Relaxed crystal structures

Ba2AgSbTe (P63/mmc), relaxed in r2SCAN+rVV10:
{"group": "P6_3/mmc", "cell": {"a": 4.872, "c": 17.412}, "sites": [["Te", "2a", 0, 0, 0], ["Ba", "4f", "1/3", "2/3", 0.1179], ["Ag", "2b", 0, 0, 0.25], ["Sb", "2d", "1/3", "2/3", 0.75]]}

Ba2AgBiTe (P63/mmc), relaxed in r2SCAN+rVV10:
{"group": "P6_3/mmc", "cell": {"a": 4.953, "c": 17.35}, "sites": [["Te", "2a", 0, 0, 0], ["Ba", "4f", "1/3", "2/3", 0.1162], ["Ag", "2b", 0, 0, 0.25], ["Bi", "2d", "1/3", "2/3", 0.75]]}

Rb2AgVTe4 (Fddd), relaxed in r2SCAN+rVV10:
{"group": "Fddd", "origin": 2, "cell": {"a": 6.303, "b": 14.333, "c": 25.281}, "sites": [["Ag", "8a", 0.125, 0.125, 0.125], ["V", "8b", 0.625, 0.125, 0.125], ["Rb", "16g", 0.125, 0.125, 0.4414], ["Te", "32h", 0.4058, 0.0217, 0.1846]]}

Rb2AgSbTe4 (Fddd), relaxed in r2SCAN+rVV10:
{"group": "Fddd", "origin": 2, "cell": {"a": 6.557, "b": 15.032, "c": 24.112}, "sites": [["Ag", "8a", 0.125, 0.125, 0.125], ["Sb", "8b", 0.625, 0.125, 0.125], ["Rb", "16g", 0.125, 0.125, 0.4354], ["Te", "32h", 0.387, 0.017, 0.1936]]}

Cs6Ag2Ta3Te12 (Fddd), no spin, relaxed in r2SCAN+rVV10:
{"group": "Fddd", "origin": 2, "cell": {"a": 19.499, "b": 14.625, "c": 26.837}, "sites": [["Ta", "8a", 0.125, 0.125, 0.125], ["Ag", "16e", 0.2887, 0.125, 0.125], ["Ta", "16e", 0.4513, 0.125, 0.125], ["Cs", "16g", 0.125, 0.125, 0.9467], ["Cs", "32h", 0.2965, 0.1385, 0.4442], ["Te", "32h", 0.2002, 0.0202, 0.1825], ["Te", "32h", 0.5329, 0.0356, 0.1833], ["Te", "32h", 0.376, 0.2345, 0.1809]]}

Cs6Ag3Ta2AsTe4S8 (Fddd), relaxed in r2SCAN+rVV10:
{"group": "Fddd", "origin": 2, "cell": {"a": 19.032, "b": 14.08, "c": 24.418}, "sites": [["As", "8a", 0.125, 0.125, 0.125], ["Ag", "8b", 0.625, 0.125, 0.125], ["Ag", "16e", 0.3105, 0.125, 0.125], ["Ta", "16e", 0.4677, 0.125, 0.125], ["Cs", "16g", 0.125, 0.125, 0.9281], ["Cs", "32h", 0.2836, 0.1129, 0.4477], ["Te", "32h", 0.2094, 0.0301, 0.1898], ["S", "32h", 0.5343, 0.0237, 0.1762], ["S", "32h", 0.3995, 0.2153, 0.1827]]}

Cs6Ag3BiTa2Te12 (C2/c), relaxed in r2SCAN+rVV10:
{"group": "C2/c", "cell": {"a": 14.909, "b": 19.836, "c": 15.094, "beta": 120.44}, "sites": [["Bi", "4e", 0, 0.4564, 0.25], ["Ag", "4e", 0, 0.9567, 0.25], ["Ag", "4e", 0, 0.6375, 0.25], ["Ag", "4e", 0, 0.2763, 0.25], ["Ta", "4e", 0, 0.7962, 0.25], ["Ta", "4e", 0, 0.1185, 0.25], ["Cs", "8f", 0.3154, 0.2949, 0.8794], ["Cs", "8f", 0.3067, 0.6219, 0.8827], ["Cs", "8f", 0.3263, 0.9611, 0.8749], ["Te", "8f", 0.1625, 0.5442, 0.385], ["Te", "8f", 0.9666, 0.3694, 0.3793], ["Te", "8f", 0.1653, 0.8691, 0.369], ["Te", "8f", 0.9582, 0.0449, 0.3689], ["Te", "8f", 0.9574, 0.7228, 0.3697], ["Te", "8f", 0.1652, 0.1918, 0.3694]]}

Cs6Ag3MnTa2Te12 (Fddd), relaxed in r2SCAN+rVV10:
{"group": "Fddd", "origin": 2, "cell": {"a": 19.358, "b": 14.885, "c": 26.313}, "sites": [["Mn", "8a", 0.125, 0.125, 0.125], ["Ag", "8b", 0.625, 0.125, 0.125], ["Ag", "16e", 0.2947, 0.125, 0.125], ["Ta", "16e", 0.4604, 0.125, 0.125], ["Cs", "16g", 0.125, 0.125, 0.9414], ["Cs", "32h", 0.2908, 0.1183, 0.4425], ["Te", "32h", 0.2, 0.0291, 0.1825], ["Te", "32h", 0.5359, 0.0202, 0.1829], ["Te", "32h", 0.3843, 0.2258, 0.1848]]}

Cs10Ag5MnTa4Te20 (Fddd), relaxed in r2SCAN+rVV10:
{"group": "Fddd", "origin": 2, "cell": {"a": 32.16, "b": 14.995, "c": 26.414}, "sites": [["Mn", "8a", 0.125, 0.125, 0.125], ["Ag", "8b", 0.625, 0.125, 0.125], ["Ag", "16e", 0.2262, 0.125, 0.125], ["Ag", "16e", 0.4254, 0.125, 0.125], ["Ta", "16e", 0.3256, 0.125, 0.125], ["Ta", "16e", 0.5249, 0.125, 0.125], ["Cs", "16g", 0.125, 0.125, 0.9433], ["Cs", "32h", 0.2248, 0.1243, 0.4422], ["Cs", "32h", 0.4249, 0.1212, 0.4422], ["Te", "32h", 0.1694, 0.2213, 0.1816], ["Te", "32h", 0.2798, 0.0232, 0.1836], ["Te", "32h", 0.3713, 0.2266, 0.1838], ["Te", "32h", 0.4793, 0.0237, 0.1844], ["Te", "32h", 0.5707, 0.2277, 0.183]]}

Cs10Ag5MnTa4Te20 (Fdd2), relaxed in r2SCAN+rVV10:
{"group": "Fdd2", "cell": {"a": 31.935, "b": 15.082, "c": 26.673}, "sites": [["Mn", "8a", 0, 0, 0.974], ["Ag", "8a", 0, 0, 0.503], ["Ag", "16b", 0.0991, 0.0141, -0.0045], ["Ag", "16b", 0.2998, 0.0007, 0.0002], ["Ta", "16b", 0.1989, 0.0003, 0.0018], ["Ta", "16b", 0.3999, -0.0024, -0.0004], ["Cs", "8a", 0, 0, 0.1924], ["Cs", "8a", 0, 0, 0.8155], ["Cs", "16b", 0.0972, -0.0047, 0.3197], ["Cs", "16b", 0.0991, 0.0032, 0.6809], ["Cs", "16b", 0.2997, 0.011, 0.3172], ["Cs", "16b", 0.3004, 0.9973, 0.6829], ["Te", "16b", 0.0355, 0.9409, 0.0601], ["Te", "16b", 0.0485, 0.1166, 0.9332], ["Te", "16b", 0.1517, 0.8956, 0.9468], ["Te", "16b", 0.154, 0.1047, 0.0587], ["Te", "16b", 0.2444, 0.0974, 0.9409], ["Te", "16b", 0.2457, 0.9031, 0.0614], ["Te", "16b", 0.3532, 0.8997, 0.94], ["Te", "16b", 0.3551, 0.102, 0.0573], ["Te", "16b", 0.4464, 0.0999, 0.9434], ["Te", "16b", 0.4453, 0.8933, 0.0576]]}

Cs10Ag5MnTa4Te20 (C2/c), relaxed in r2SCAN+rVV10:
{"group": "C2/c", "cell": {"a": 14.987, "b": 32.167, "c": 15.213, "beta": 119.78}, "sites": [["Mn", "4e", 0, 0.324, 0.25], ["Ag", "4e", 0, 0.8254, 0.25], ["Ag", "4e", 0, 0.4269, 0.25], ["Ag", "4e", 0, 0.2237, 0.25], ["Ag", "4e", 0, 0.6264, 0.25], ["Ag", "4e", 0, 0.0244, 0.25], ["Ta", "4e", 0, 0.5269, 0.25], ["Ta", "4e", 0, 0.124, 0.25], ["Ta", "4e", 0, 0.726, 0.25], ["Ta", "4e", 0, 0.9247, 0.25], ["Cs", "8f", 0.3192, 0.0252, 0.8838], ["Cs", "8f", 0.3227, 0.2251, 0.8851], ["Cs", "8f", 0.3182, 0.4242, 0.8867], ["Cs", "8f", 0.3119, 0.6247, 0.8844], ["Cs", "8f", 0.3161, 0.8244, 0.8842], ["Te", "8f", 0.9616, 0.3692, 0.3628], ["Te", "8f", 0.1544, 0.2799, 0.3652], ["Te", "8f", 0.9576, 0.5724, 0.3681], ["Te", "8f", 0.1602, 0.4809, 0.3676], ["Te", "8f", 0.9595, 0.1698, 0.3686], ["Te", "8f", 0.1616, 0.0784, 0.3664], ["Te", "8f", 0.9549, 0.7716, 0.3658], ["Te", "8f", 0.1608, 0.6804, 0.3685], ["Te", "8f", 0.9571, 0.9703, 0.3674], ["Te", "8f", 0.1618, 0.8792, 0.3667]]}
